Relaxed structures: NiGe on Ga2AsSb(110)

The contact is strained to fit the semiconductor's face, in one or more orientations, and the learned potential PET-MAD chose the terminations. DFT then relaxed each cell, with the semiconductor's middle held.

A periodic cell with two interfaces (As25Ga54Ge60Ni69Sb29), relaxed in r2SCAN:
237
Lattice="0 5.9053 0 -16.7028 0 0 -6.7018 0.9566 44.7331" pbc="T T T"
Sb -14.615 1.476 1.044
Sb -10.439 1.476 1.044
Sb -6.264 1.476 1.044
Sb -2.088 1.476 1.044
Ga -16.703 5.803 1.044
Ga -12.527 5.803 1.044
Ga -8.351 5.803 1.044
Ga -4.176 5.803 1.044
Ga -14.615 3.055 3.132
Ga -10.439 3.055 3.132
Ga -6.264 3.055 3.132
Ga -2.088 3.055 3.132
As -16.703 4.429 3.132
As -12.527 4.429 3.132
As -8.351 4.429 3.132
As -4.176 4.429 3.132
Sb -14.615 1.476 5.22
Sb -10.439 1.476 5.22
Sb -6.264 1.476 5.22
Sb -2.088 1.476 5.22
Ga -16.703 5.803 5.22
Ga -12.527 5.803 5.22
Ga -8.351 5.803 5.22
Ga -4.176 5.803 5.22
As -16.709 4.388 7.239
As -12.533 4.386 7.239
Ga -14.621 3.051 7.285
Ga -10.417 3.072 7.307
Ga -2.125 3.078 7.303
As -8.328 4.445 7.333
As -4.216 4.45 7.335
Ga -6.272 2.99 7.424
Sb -14.623 1.426 9.325
Sb -10.498 1.428 9.341
Sb -2.051 1.441 9.339
Ga -16.692 5.787 9.25
Ga -12.561 5.775 9.256
Ga -8.374 5.849 9.414
Ga -4.171 5.86 9.419
Sb -6.28 1.549 9.696
As -16.604 4.425 11.305
As -12.661 4.412 11.312
Ga -14.638 2.975 11.39
Ga -10.678 2.979 11.394
Ga -1.901 3.011 11.383
As -8.686 4.389 11.384
As -3.912 4.404 11.387
Ga -6.344 3.288 11.864
Ga -16.45 5.064 13.683
Ga -12.805 5.067 13.687
Ga -9.326 5.103 13.653
Ga -3.219 5.072 13.663
Ga -6.294 4.932 13.802
Sb -18.182 2.155 13.945
Sb -11.043 2.132 13.95
Sb -4.762 2.132 13.991
Sb -14.636 2.158 13.952
As -7.852 2.223 14.19
Ni -14.633 4.442 15.19
Ni -11.065 4.415 15.245
Ni -16.397 0.873 15.274
Ni -12.868 0.881 15.262
Ni -18.167 4.414 15.255
Ni -9.4 0.809 15.384
Ni -6.394 0.785 15.436
Ni -3.054 0.768 15.408
Ni -7.953 4.382 15.47
Ni -4.637 4.39 15.47
Ge -16.361 3.15 16.249
Ge -12.896 3.156 16.227
Ge -9.559 3.03 16.438
Ge -3.006 3.024 16.419
Ge -6.295 3.045 16.459
Ge -14.63 6.083 16.833
Ge -11.233 6.041 16.914
Ge -18.014 6.027 16.953
Ge -7.926 5.989 17.149
Ge -4.672 6.026 17.087
Ni -14.626 3.784 17.845
Ni -16.304 1.485 17.905
Ni -12.949 1.49 17.891
Ni -17.972 3.75 17.945
Ni -11.309 3.759 17.936
Ni -9.633 1.434 18.085
Ni -2.954 1.431 18.079
Ni -7.943 3.728 18.107
Ni -4.631 3.732 18.088
Ni -6.289 1.46 18.16
Ge -12.982 5.114 18.949
Ge -16.286 5.098 18.962
Ge -9.672 5.056 19.098
Ge -2.915 5.057 19.091
Ge -6.28 5.059 19.184
Ge -14.629 2.156 19.539
Ge -17.924 2.131 19.632
Ge -11.354 2.144 19.628
Ge -7.994 2.103 19.763
Ge -4.586 2.11 19.758
Ni -14.625 4.425 20.623
Ni -16.239 0.785 20.675
Ni -13.019 0.785 20.674
Ni -17.891 4.415 20.691
Ni -11.391 4.422 20.685
Ni -19.563 0.794 20.756
Ni -9.729 0.797 20.754
Ni -6.291 0.812 20.812
Ni -8.019 4.395 20.751
Ni -4.565 4.393 20.755
Ge -13.015 3.042 21.697
Ge -16.244 3.052 21.703
Ge -19.569 3.082 21.764
Ge -9.721 3.082 21.758
Ge -6.298 3.102 21.799
Ge -14.623 5.994 22.345
Ge -17.887 6.033 22.362
Ge -11.383 6.026 22.368
Ge -8.022 6.051 22.38
Ge -4.577 6.052 22.383
Ni -19.565 1.44 23.419
Ni -6.311 1.429 23.426
Ni -16.215 1.467 23.424
Ni -13.026 1.473 23.435
Ni -9.728 1.455 23.432
Ni -17.869 3.748 23.373
Ni -14.608 3.734 23.391
Ni -11.404 3.745 23.39
Ni -8.036 3.761 23.379
Ni -4.581 3.76 23.38
Ge -6.313 5.043 24.417
Ge -19.582 5.054 24.418
Ge -9.715 5.077 24.434
Ge -16.239 5.095 24.459
Ge -13.001 5.113 24.479
Ge -8.025 2.118 25.034
Ge -4.595 2.089 25.01
Ge -17.899 2.133 25.057
Ge -14.618 2.167 25.132
Ge -11.358 2.154 25.099
Ni -6.33 0.796 26.045
Ni -8.035 4.405 26.033
Ni -4.599 4.384 25.999
Ni -19.579 0.791 26.058
Ni -16.255 0.788 26.147
Ni -9.703 0.791 26.111
Ni -17.9 4.412 26.062
Ni -11.356 4.431 26.128
Ni -12.982 0.797 26.179
Ni -14.608 4.433 26.158
Ge -6.315 3.085 27.031
Ge -19.617 3.08 27.058
Ge -16.271 3.072 27.195
Ge -9.677 3.073 27.157
Ge -12.969 3.065 27.256
Ge -4.615 6.037 27.636
Ge -7.979 6.035 27.712
Ge -17.965 6.031 27.753
Ge -11.311 6.035 27.837
Ge -14.625 6.037 27.863
Ni -19.676 1.461 28.723
Ni -6.273 1.467 28.699
Ni -4.629 3.736 28.666
Ni -7.954 3.758 28.723
Ni -17.992 3.759 28.753
Ni -16.325 1.456 28.887
Ni -9.61 1.462 28.856
Ni -14.631 3.763 28.89
Ni -11.292 3.761 28.877
Ni -12.96 1.448 28.965
Ge -19.717 5.045 29.739
Ge -6.244 5.055 29.717
Ge -16.369 5.081 29.888
Ge -9.565 5.092 29.865
Ge -12.957 5.076 29.983
Ge -18.063 2.153 30.401
Ge -7.884 2.163 30.38
Ge -4.629 2.178 30.354
Ge -14.688 2.102 30.541
Ge -11.23 2.105 30.532
Ni -19.747 0.782 31.323
Ni -6.217 0.78 31.311
Ni -7.85 4.442 31.44
Ni -18.1 4.434 31.451
Ni -14.737 4.386 31.509
Ni -11.177 4.389 31.507
Ni -16.471 0.795 31.578
Ni -12.956 0.83 31.643
Ni -9.453 0.795 31.573
Ga -21.333 5.427 32.608
Sb -6.356 2.876 32.845
Sb -19.567 2.861 32.877
Sb -16.462 3.017 32.926
Sb -9.464 3.017 32.925
Sb -12.957 3.113 32.851
Ga -18.312 6.187 33.147
Ga -14.751 6.16 33.136
Ga -11.166 6.159 33.137
Ga -7.625 6.189 33.15
Ga -21.308 4.212 34.961
Ga -16.941 3.987 35.419
Ga -12.96 3.994 35.399
Ga -8.983 3.984 35.419
As -18.978 5.361 35.384
As -6.947 5.359 35.381
As -14.946 5.423 35.483
As -10.974 5.424 35.485
Sb -21.316 2.53 37.217
Ga -19.235 0.888 37.41
Ga -6.693 0.885 37.409
Ga -15.03 0.884 37.518
Ga -10.897 0.884 37.519
Sb -17.113 2.402 37.451
Sb -12.963 2.426 37.451
Sb -8.813 2.401 37.452
Ga -21.317 4.012 39.514
Ga -17.141 4.012 39.514
Ga -12.965 4.012 39.514
Ga -8.79 4.012 39.514
As -19.229 5.386 39.514
As -15.053 5.386 39.514
As -10.878 5.386 39.514
As -6.702 5.386 39.514
Sb -21.317 2.433 41.601
Sb -17.141 2.433 41.601
Sb -12.965 2.433 41.601
Sb -8.79 2.433 41.601
Ga -19.229 6.759 41.601
Ga -15.053 6.759 41.601
Ga -10.878 6.759 41.601
Ga -6.702 6.759 41.601
Ga -21.317 4.012 43.689
Ga -17.141 4.012 43.689
Ga -12.965 4.012 43.689
Ga -8.79 4.012 43.689
As -19.229 5.386 43.689
As -15.053 5.386 43.689
As -10.878 5.386 43.689
As -6.702 5.386 43.689

A periodic cell with two interfaces (As18Ga36Ge30Ni36Sb16), relaxed in r2SCAN:
136
Lattice="0 5.9053 0 -12.5271 0 0 5.7473 0.6771 35.1053" pbc="T T T"
Sb -10.439 1.476 1.044
Sb -6.264 1.476 1.044
Sb -2.088 1.476 1.044
Ga -8.351 5.803 1.044
Ga -4.176 5.803 1.044
Ga 0 5.803 1.044
Ga -10.439 3.055 3.132
Ga -6.264 3.055 3.132
Ga -2.088 3.055 3.132
As -8.351 4.429 3.132
As -4.176 4.429 3.132
As 0 4.429 3.132
Sb -10.439 1.476 5.22
Sb -6.264 1.476 5.22
Sb -2.088 1.476 5.22
Ga -8.351 5.803 5.22
Ga -4.176 5.803 5.22
Ga 0 5.803 5.22
As -8.357 4.368 7.195
As -4.189 4.413 7.242
Ga -6.269 3.018 7.313
Ga -10.497 3.088 7.313
As -0.037 4.503 7.349
Ga -2.086 3.087 7.359
Ga -8.453 5.741 9.204
Ga -4.069 5.935 9.178
Sb -6.305 1.411 9.401
Sb -10.448 1.517 9.427
Ga -0.081 5.855 9.5
Sb -2.169 1.814 9.729
As -8.552 4.12 11.074
As -3.155 4.495 11.052
As 0.107 3.186 11.245
Ga -6.015 3.213 11.376
Ni -10.194 2.546 11.719
Ni -0.765 5.261 11.699
Ni -3.773 2.445 11.876
Ni -6.886 5.442 12.084
Ge 1.435 6.125 12.317
Ge -4.65 0.245 12.418
Ga -8.333 1.343 12.689
Ga -1.958 1.173 12.772
Ni -9.23 4.932 13.149
Ni 0.243 1.965 13.254
Ni -6.048 1.843 13.404
Ni -2.841 4.817 13.371
Ge -0.585 4.178 13.808
Ge -6.939 4.112 13.952
Ge 2.105 3.158 14.1
Ge -4.223 3.132 14.182
Ni -5.099 5.427 14.73
Ni 1.241 5.464 14.681
Ni -1.965 2.551 14.788
Ni -8.237 2.464 14.871
Ge -9.051 6.11 15.255
Ge -2.826 6.167 15.298
Ge -0.152 1.215 15.521
Ge -6.445 1.179 15.692
Ni -1.012 4.825 16.102
Ni -4.187 1.885 16.245
Ni 2.104 1.886 16.161
Ni -7.261 4.827 16.227
Ge 1.279 4.168 16.667
Ge -5.018 4.168 16.782
Ge -8.649 3.174 17.114
Ge -2.394 3.21 17.066
Ni -0.117 2.526 17.525
Ni -9.462 5.456 17.588
Ni -3.223 5.494 17.624
Ni -6.391 2.518 17.684
Ge -0.924 6.167 18.055
Ge -7.214 6.146 18.211
Ge 1.677 1.225 18.458
Ge -4.6 1.231 18.595
Ni -2.31 1.867 19.039
Ni 0.882 4.878 18.955
Ni -8.613 1.873 19.105
Ni -5.432 4.838 19.107
Ge -3.193 4.122 19.624
Ge 3.079 4.167 19.634
Ge -0.515 3.264 19.785
Ge -6.793 3.182 19.997
Ni -1.348 5.467 20.301
Ni 1.718 2.49 20.472
Ni -7.662 5.461 20.467
Ni -4.523 2.494 20.669
Ge 0.84 6.057 21.123
Ge -5.415 6.083 21.184
Ge -2.759 1.044 21.28
Ge -9.012 1.191 21.392
Ni -0.521 1.941 21.625
Ni -3.604 4.754 21.947
Ni -6.751 1.91 21.969
Ni 2.659 4.832 21.962
Ge -1.315 4.236 22.416
Ge -7.609 4.183 22.541
Ge 1.295 3.061 22.825
Ni -2.743 2.495 22.988
Ge -4.973 3.092 23.094
Ni 3.549 2.503 23.35
Ni -5.782 5.365 23.446
Ni 0.473 5.122 23.641
Ga 2.436 0.544 23.9
Ga -3.625 6.335 23.891
Sb -0.742 1.416 24.076
Ga -7.196 1.229 24.18
Ga 3.722 3.51 25.475
Ga -0.584 3.841 25.469
Ga -4.785 3.704 25.58
As -6.853 5.141 25.74
As 1.722 5.028 25.837
As -2.747 5.058 25.882
Sb -4.723 2.16 27.738
Sb -0.518 2.247 27.713
Ga -2.602 0.611 27.85
Ga 1.558 0.626 27.833
Sb 3.669 2.177 27.776
Ga -6.789 0.591 27.855
Ga -4.692 3.732 29.886
Ga -0.516 3.732 29.886
Ga 3.659 3.732 29.886
As -6.78 5.106 29.886
As -2.604 5.106 29.886
As 1.572 5.106 29.886
Sb -4.692 2.153 31.973
Sb -0.516 2.153 31.973
Sb 3.659 2.153 31.973
Ga -6.78 6.48 31.973
Ga -2.604 6.48 31.973
Ga 1.572 6.48 31.973
Ga -4.692 3.732 34.061
Ga -0.516 3.732 34.061
Ga 3.659 3.732 34.061
As -6.78 5.106 34.061
As -2.604 5.106 34.061
As 1.572 5.106 34.061

A periodic cell with two interfaces (As18Ga41Ge41Ni49Sb21), relaxed in r2SCAN:
170
Lattice="4.1757 5.9053 0 -8.3514 5.9053 0 0.9275 0.562 43.3025" pbc="T T T"
Ga -4.176 5.803 1.044
Ga 0 5.803 1.044
Sb -6.264 7.381 1.044
Sb -2.088 7.381 1.044
Sb 2.088 7.381 1.044
Ga -4.176 11.708 1.044
Ga -2.088 3.055 3.132
Ga 2.088 3.055 3.132
As -4.176 4.429 3.132
As 0 4.429 3.132
Ga -2.088 8.96 3.132
As -4.176 10.334 3.132
Ga -4.176 5.803 5.22
Ga 0 5.803 5.22
Sb -6.264 7.381 5.22
Sb -2.088 7.381 5.22
Sb 2.088 7.381 5.22
Ga -4.176 11.708 5.22
As -4.181 10.27 7.247
Ga -2.084 3.063 7.304
Ga 2.047 3.052 7.3
As -4.16 4.447 7.305
As -0.022 4.463 7.311
Ga -2.067 8.931 7.389
Ga -4.091 5.901 9.343
Ga -0.106 5.906 9.349
Sb -6.303 7.293 9.325
Sb 2.11 7.295 9.336
Ga -4.191 11.599 9.303
Sb -2.083 7.592 9.685
Ga 1.972 3.118 11.239
Ga -2.012 3.07 11.301
As -4.14 4.306 11.27
As -0.027 4.546 11.405
As -4.252 10.197 11.361
Ga -2.236 8.863 12.311
Sb -3.039 6.012 13.078
Sb 1.016 1.826 13.366
Ga 3.405 5.494 13.362
Ni -4.693 3.991 13.66
Sb -2.479 2.369 13.855
Ga -0.173 5.194 13.945
Ga -6.607 5.35 14.582
Ge -4.615 8.293 14.621
Ni 1.834 6.036 15.002
Ni -2.361 8.915 14.983
Ni -0.303 3.026 15.09
Ni -2.266 4.634 15.179
Ni -4.412 6.017 15.187
Ni -0.284 7.394 15.306
Ni -4.487 10.428 15.594
Ni -6.532 7.539 15.78
Ge -4.476 3.79 16.094
Ge 1.558 4.016 16.19
Ge -2.448 6.877 16.214
Ge -0.514 0.983 16.271
Ge -1.183 3.697 17.189
Ge 0.959 6.629 17.194
Ge -3.101 9.49 17.24
Ge -5.173 6.543 17.356
Ni -7.51 5.965 17.888
Ni -5.439 8.954 17.853
Ni -3.351 3.004 17.981
Ni -1.234 5.981 17.981
Ni -1.288 1.571 18.509
Ni -5.434 4.465 18.499
Ni 0.784 4.517 18.485
Ni -3.309 7.459 18.534
Ge 1.017 2.163 19.069
Ge -3.129 5.079 19.135
Ge 3.089 5.11 19.076
Ge -1.033 8.035 19.16
Ge -2.575 2.47 20.237
Ge -6.759 5.424 20.166
Ge -0.471 5.427 20.233
Ge -4.676 8.4 20.162
Ni -0.268 3.06 20.799
Ni -4.457 6.022 20.795
Ni 1.825 6.013 20.818
Ni -2.382 8.967 20.801
Ni -2.357 4.543 21.443
Ni -6.537 7.493 21.379
Ni -4.455 10.448 21.402
Ni -0.275 7.487 21.463
Ge -0.468 0.995 22.016
Ge 1.611 3.94 22.021
Ge -4.681 3.966 21.995
Ge -2.599 6.91 22.012
Ge -1.032 3.598 23.105
Ge 1.058 6.547 23.113
Ge -5.242 6.578 23.089
Ge -3.152 9.521 23.098
Ni -1.267 5.974 23.672
Ni -5.437 8.926 23.727
Ni 0.82 8.932 23.654
Ni -3.341 11.885 23.723
Ni 0.833 4.491 24.322
Ni -3.368 7.443 24.309
Ni 2.932 7.444 24.304
Ni -1.27 10.413 24.292
Ge -3.147 5.084 24.883
Ge 3.142 5.081 24.928
Ge -1.087 8.066 24.856
Ge 1.05 2.13 24.964
Ge -0.514 5.419 25.977
Ge -4.626 8.364 26.046
Ge 1.612 8.386 25.956
Ge -2.515 11.315 26.044
Ni -0.285 3.077 26.628
Ni -4.398 6.013 26.624
Ni 1.792 6.014 26.566
Ni -2.35 8.951 26.658
Ni -0.309 7.532 27.048
Ni -2.396 4.526 27.139
Ni -4.428 10.463 27.218
Ni -6.515 7.484 27.251
Ge 1.623 3.93 27.797
Ge 3.693 6.921 27.809
Ge -0.409 9.792 27.898
Ge -2.413 6.815 27.972
Ge 0.865 6.713 28.818
Ge -5.114 6.518 28.882
Ge -1.195 3.812 29.021
Ge -3.161 9.566 28.952
Ni -7.431 6.1 29.541
Ni -5.513 8.777 29.55
Ni 0.857 9.03 29.84
Ni 0.826 4.628 29.917
Ni 2.787 7.386 29.943
Ni -1.194 6.083 30.02
Ni -3.271 7.49 30.113
Ni -1.236 10.402 30.077
Ga 3.138 5.063 30.311
Sb 0.69 2.409 31.049
Ga -3.241 5.239 31.097
Sb -1.198 8.283 31.436
Ga 0.78 6.168 31.721
Ga -6.49 5.729 31.789
Ga -2.107 2.517 31.915
Sb -4.84 7.925 31.978
As -3.31 5.074 33.85
Ga -1.278 3.657 33.902
Ga 3.038 3.754 33.931
As 0.866 4.996 33.948
Ga -1.12 9.467 33.949
As -3.176 10.922 33.999
Sb -1.168 2.046 35.973
Ga -7.404 6.424 36.037
Ga -3.306 6.357 35.978
Ga 0.94 6.351 36.021
Sb -1.172 7.88 36.01
Sb -5.336 8.008 35.978
Ga -1.16 3.617 38.083
Ga 3.015 3.617 38.083
As -3.248 4.991 38.083
As 0.927 4.991 38.083
Ga -1.16 9.522 38.083
As -3.248 10.896 38.083
Sb -1.16 2.038 40.171
Ga -3.248 6.365 40.171
Ga 0.927 6.365 40.171
Sb -5.336 7.943 40.171
Sb -1.16 7.943 40.171
Ga -3.248 12.27 40.171
Ga -1.16 3.617 42.259
Ga 3.015 3.617 42.259
As -3.248 4.991 42.259
As 0.928 4.991 42.259
Ga -1.16 9.522 42.259
As -3.248 10.896 42.259

A periodic cell with two interfaces (As24Ga52Ge46Ni48Sb28), relaxed in r2SCAN:
198
Lattice="0 5.9053 0 -16.7028 0 0 -1.1449 -2.9698 40.5449" pbc="T T T"
Sb -14.615 1.476 1.044
Sb -10.439 1.476 1.044
Sb -6.264 1.476 1.044
Sb -2.088 1.476 1.044
Ga -16.703 5.803 1.044
Ga -12.527 5.803 1.044
Ga -8.351 5.803 1.044
Ga -4.176 5.803 1.044
Ga -14.615 3.055 3.132
Ga -10.439 3.055 3.132
Ga -6.264 3.055 3.132
Ga -2.088 3.055 3.132
As -16.703 4.429 3.132
As -12.527 4.429 3.132
As -8.351 4.429 3.132
As -4.176 4.429 3.132
Ga -16.703 -0.103 5.22
Ga -12.527 -0.103 5.22
Ga -8.351 -0.103 5.22
Ga -4.176 -0.103 5.22
Sb -14.615 1.476 5.22
Sb -10.439 1.476 5.22
Sb -6.264 1.476 5.22
Sb -2.088 1.476 5.22
Ga -2.092 3.032 7.339
Ga -14.637 3.053 7.317
Ga -10.435 3.05 7.3
Ga -6.24 3.053 7.32
As -16.722 4.433 7.319
As -12.536 4.411 7.27
As -8.339 4.411 7.27
As -4.16 4.432 7.308
Ga -12.533 -0.099 9.313
Ga -8.304 -0.098 9.312
Ga -16.72 -0.078 9.399
Ga -4.191 -0.121 9.404
Sb -10.425 1.438 9.361
Sb -14.622 1.471 9.414
Sb -6.241 1.478 9.42
Sb -2.109 1.497 9.487
As -12.531 4.385 11.328
As -8.278 4.388 11.327
Ga -10.381 3.125 11.354
Ga -14.663 3.093 11.474
As -4.265 4.42 11.508
As -16.697 4.508 11.522
Ga -6.289 2.915 11.619
Ga -2.104 3.16 11.559
Ga -12.401 -0.028 13.236
Sb -10.292 1.535 13.387
Ga -8.499 -0.383 13.491
Sb -14.441 1.637 13.643
Ga -4.312 -0.257 13.678
Sb -2.463 1.609 13.706
Ga -16.115 -0.477 13.808
Sb -6.472 1.377 13.848
Ni -4.537 2.005 15.463
Ge -9.133 4.109 15.529
Ge -11.987 0.272 15.649
Ge -14.885 4.126 15.59
Ge -3.639 4.228 15.577
Ge -0.865 0.344 15.685
Ni -15.817 1.893 15.814
Ni -10.264 1.918 15.826
Ni -13.185 2.511 15.767
Ni -7.405 2.589 15.833
Ni -1.954 2.587 15.884
Ge -8.506 1.033 17.09
Ge -5.689 3.313 17.134
Ni -13.213 -1.108 17.25
Ni -1.998 -1.057 17.213
Ni -10.314 -0.44 17.192
Ge -3.13 1.177 17.249
Ge -11.438 3.316 17.155
Ni -7.589 -1.176 17.302
Ge -14.161 1.111 17.291
Ge -16.907 3.305 17.264
Ni -15.918 -0.382 17.392
Ni -4.72 -0.438 17.397
Ni -10.267 1.858 18.696
Ge -11.986 0.24 18.846
Ge -6.487 0.263 18.793
Ni -7.498 2.49 18.776
Ni -1.945 2.543 18.835
Ge -9.249 4.09 18.828
Ge -0.931 0.286 18.906
Ni -15.85 1.864 18.934
Ni -4.777 1.868 18.883
Ni -13.054 2.526 18.878
Ge -14.797 4.103 18.925
Ge -3.67 4.105 18.924
Ni -7.587 -1.085 20.44
Ge -8.633 1.208 20.441
Ni -13.053 -1.106 20.514
Ni -1.994 -1.097 20.548
Ni -15.895 -0.4 20.492
Ni -10.293 -0.437 20.486
Ni -4.808 -0.409 20.496
Ge -14.125 1.157 20.507
Ge -3.065 1.186 20.497
Ge -16.976 3.236 20.497
Ge -11.335 3.161 20.47
Ge -5.896 3.207 20.485
Ge -11.954 0.254 22.142
Ge -0.872 0.281 22.128
Ni -4.794 1.846 22.109
Ni -15.854 1.856 22.072
Ni -13.041 2.543 22.13
Ni -7.556 2.516 22.143
Ni -1.953 2.552 22.131
Ge -14.783 4.139 22.127
Ge -3.721 4.109 22.118
Ge -6.514 0.209 22.156
Ni -10.263 1.867 22.187
Ge -9.216 4.16 22.186
Ni -13.076 -1.085 23.745
Ni -1.998 -1.091 23.695
Ni -4.794 -0.428 23.747
Ge -3.05 1.15 23.7
Ge -14.182 1.153 23.702
Ge -16.918 3.234 23.72
Ni -15.905 -0.413 23.788
Ge -8.602 1.135 23.799
Ge -11.366 3.214 23.834
Ge -5.862 3.191 23.779
Ni -7.582 -1.096 23.93
Ni -10.354 -0.464 23.85
Ni -13.133 2.514 25.232
Ni -1.931 2.567 25.238
Ge -3.689 -1.844 25.335
Ni -10.264 1.774 25.323
Ge -14.723 -1.777 25.379
Ge -0.94 0.35 25.363
Ni -4.634 1.841 25.375
Ni -15.853 1.895 25.418
Ni -7.537 2.512 25.431
Ge -12.164 0.359 25.494
Ge -6.411 0.363 25.471
Ge -9.347 3.984 25.536
Ni -15.897 -0.368 26.749
Ni -2.033 -1.062 26.809
Ni -7.587 -1.038 26.797
Ni -10.45 -0.368 26.797
Ni -4.663 -0.444 26.859
Ge -16.986 3.293 26.947
Ge -2.962 1.17 27.039
Ge -5.862 3.225 26.971
Ge -8.717 1.15 27.092
Ge -14.213 1.274 27.054
Ni -13.316 -0.947 27.163
Sb -11.388 -1.584 28.783
Ga -1.731 2.466 28.829
Sb -15.389 -1.347 28.929
Sb -3.404 -1.323 28.983
Ga -13.547 2.686 28.962
Ga -9.357 2.564 29.127
Sb -7.559 -1.43 29.236
Ga -5.445 2.916 29.383
Ga -11.569 -0.045 31.012
Ga -15.749 0.189 31.088
As -13.593 1.457 31.13
As -1.15 1.545 31.117
Ga -3.18 0.128 31.156
Ga -7.471 0.167 31.266
As -9.576 1.425 31.287
As -5.315 1.418 31.286
Sb -15.745 -1.462 33.172
Sb -11.614 -1.481 33.213
Sb -3.224 -1.49 33.22
Ga -13.663 2.823 33.234
Ga -1.129 2.86 33.245
Sb -7.425 -1.519 33.257
Ga -9.548 2.855 33.289
Ga -5.316 2.854 33.286
Ga -15.76 0.085 35.325
Ga -11.584 0.085 35.325
Ga -7.409 0.085 35.325
Ga -3.233 0.085 35.325
As -13.672 1.459 35.325
As -9.496 1.459 35.325
As -5.321 1.459 35.325
As -1.145 1.459 35.325
Sb -15.76 -1.494 37.413
Sb -11.584 -1.494 37.413
Sb -7.409 -1.494 37.413
Sb -3.233 -1.494 37.413
Ga -13.672 2.833 37.413
Ga -9.496 2.833 37.413
Ga -5.321 2.833 37.413
Ga -1.145 2.833 37.413
Ga -15.76 0.085 39.501
Ga -11.584 0.085 39.501
Ga -7.409 0.085 39.501
Ga -3.233 0.085 39.501
As -13.672 1.459 39.501
As -9.496 1.459 39.501
As -5.321 1.459 39.501
As -1.145 1.459 39.501
